Relaxed point defects in Ba2Zn2P3 (C2/m)

Each is one defect in a periodic cell, named by the atoms that it adds and removes. Nearby atoms may have rearranged, and its site needn't be the most stable one. Unless it was free, the lattice is the bulk crystal's, which may come from another functional.

One interstitial O atom (Ba20OP30Zn20), relaxed in r2SCAN+rVV10 with the lattice free:
71
Lattice="-7.1951 0.0063 9.5675 -8.3314 -10.5675 -0.0777 0.0104 -21.1432 -0.0059" pbc="T T T"
P -2.033 -21.165 0.469
P -2.033 -16.92 0.478
P -2.025 -12.689 0.49
P -2.019 -8.47 0.512
P -2.027 -4.234 0.504
Zn -7.912 -27.468 1.28
Zn -7.911 -23.26 1.278
Zn -7.908 -19.023 1.286
Zn -7.919 -14.776 1.286
Zn -7.911 -10.572 1.279
Ba -5.028 -16.884 1.539
Ba -5.006 -25.375 1.576
Ba -5.017 -21.143 1.565
Ba -5.009 -12.672 1.576
Ba -5.01 -8.459 1.582
Zn -1.855 -19.044 1.678
Zn -1.882 -10.582 1.743
Zn -1.893 -14.811 1.756
Zn -1.89 -6.343 1.751
Zn -1.891 -2.106 1.759
P -7.971 -25.368 2.585
P -7.97 -21.145 2.586
P -7.976 -16.902 2.582
P -7.977 -12.658 2.597
P -7.977 -8.456 2.562
P -3.823 -18.871 3.642
P -3.799 -14.732 3.691
P -3.807 -10.508 3.708
P -3.807 -6.271 3.708
P -3.806 -2.007 3.709
Ba -9.657 -27.511 4.288
Ba -9.729 -23.262 4.256
Ba -9.728 -19.022 4.253
Ba -9.722 -14.781 4.26
Ba -9.716 -10.511 4.305
Ba -5.836 -16.909 5.231
Ba -5.861 -21.208 5.26
Ba -5.783 -12.699 5.255
Ba -5.78 -8.462 5.273
Ba -5.789 -4.239 5.261
P -11.885 -29.857 5.704
P -11.703 -25.508 5.806
P -11.694 -21.218 5.826
P -11.692 -16.979 5.824
P -11.705 -12.781 5.819
O -10.373 -8.286 6.153
P -7.529 -23.274 6.943
P -7.565 -19.032 6.925
P -7.53 -14.793 6.939
P -7.501 -10.578 6.948
P -7.502 -6.336 6.961
Zn -13.724 -29.562 7.848
Zn -13.616 -25.364 7.771
Zn -13.594 -21.145 7.774
Zn -13.598 -16.891 7.778
Zn -13.608 -12.675 7.769
Ba -10.489 -23.278 7.937
Ba -10.507 -19.021 7.942
Ba -10.492 -14.771 7.939
Ba -10.47 -10.512 7.897
Ba -10.485 -6.387 7.953
Zn -7.607 -21.155 8.23
Zn -7.611 -16.902 8.225
Zn -7.588 -12.678 8.241
Zn -7.58 -8.456 8.246
Zn -7.592 -4.239 8.251
P -13.479 -27.457 9.038
P -13.459 -23.252 9.035
P -13.473 -19.014 9.032
P -13.466 -14.762 9.038
P -13.473 -10.547 9.017
